Crystal record: CoAg2SnTe4 (I-42m)

This crystal was modelled from MgAg2SnTe4 (I-42m; itself a constructed crystal) by replacing Mg by Co.

The geometry is from r2SCAN (our DFT code, 500 eV cutoff) under symmetry constraints. Single-point runs followed with PBEsol+SOC (VASP). Values from PBEsol (our DFT code) follow a separate relaxation.

Computing times, on virtual CPUs of a shared Intel Xeon server
Method | k-points | One run
r2SCAN (our DFT code) | 8×8×8 | 2.2 min on 8 CPUs
r2SCAN (VASP) | 8×8×8 | not given
PBEsol (our DFT code) | 8×8×8 | 3.7 min on 2 CPUs
PBEsol+SOC (VASP) | 8×8×8 | not given
MS0 (VASP) | 8×8×8 | not given
r2SCAN (our DFT code, second run) | 8×8×8 | 8.2 min on 4 CPUs
HSE06 (our DFT code) | 8×8×8 | 4.1 min on 16 CPUs
PBEsol+DMFT (w2dynamics) | 6×6×6 | not given
One run is the wall time to compute the 8-atom cell from scratch, at fixed geometry with those k-points, plus any analysis of its bands, orbitals and charges, which differs between methods. DMFT's k-points and times are for primitive cells, which can have fewer atoms, and one run covers its bands and all the iterations of its loop.

r2SCAN tends to overstate a metal's moments. The density of states is a broadened average over interpolated bands, and can be 20% or more from the value at the Fermi level itself. Bulk CoAg2SnTe4 was computed with parallel spins. At its relaxed geometry under PBEsol, the lower of two antiparallel starts ends about 40 meV per magnetic atom lower, so the moment, gap and stability given are not the ground state's. That test may not hold for r2SCAN, which finds much larger moments.

The crystal is tetragonal (I-42m). Its primitive cell in extended XYZ format, in Å:
8
Lattice="-3.1137 3.1137 6.4891 3.1137 -3.1137 6.4891 3.1137 3.1137 -6.4891" pbc="T T T"
Co 0 0 0
Ag 3.114 0 3.245
Ag 0 3.114 3.245
Sn 0 0 6.489
Te 1.655 -1.655 4.915
Te 1.458 1.458 1.574
Te -1.655 1.655 4.915
Te 1.655 1.655 8.063

Method | Formation energy (eV/atom) | Spin moment per atom (μB) | Volume per atom (Å³) | Density of states at E_F (states/eV per atom)
r2SCAN | −0.121 | 0.36 | 31.46 | 0.17
PBEsol | 0.009 | 0.22 | 29.64 | 0.66
PBEsol+SOC | n/a | 0.32 | n/a | 0.57

It has no band gap in r2SCAN, and the states at the Fermi level are mainly Te p and Co d. Dynamical mean-field theory (PBEsol+DMFT in w2dynamics; U = 7.3 eV and J = 0.88 eV on Co d; a static U of 2 eV on Te p) describes the paramagnet at 600 K. Such results depend on U and J, and some true Mott insulators stay metals. The paramagnet is a bad metal, in which d electrons of Co scatter too strongly to form quasiparticles, so it has no mass enhancement. It has unscreened d moments of up to 1.9 μB.

At 0 K, the machine-learned potential SevenNet-l3i5 finds no imaginary vibration in a supercell of 64 atoms.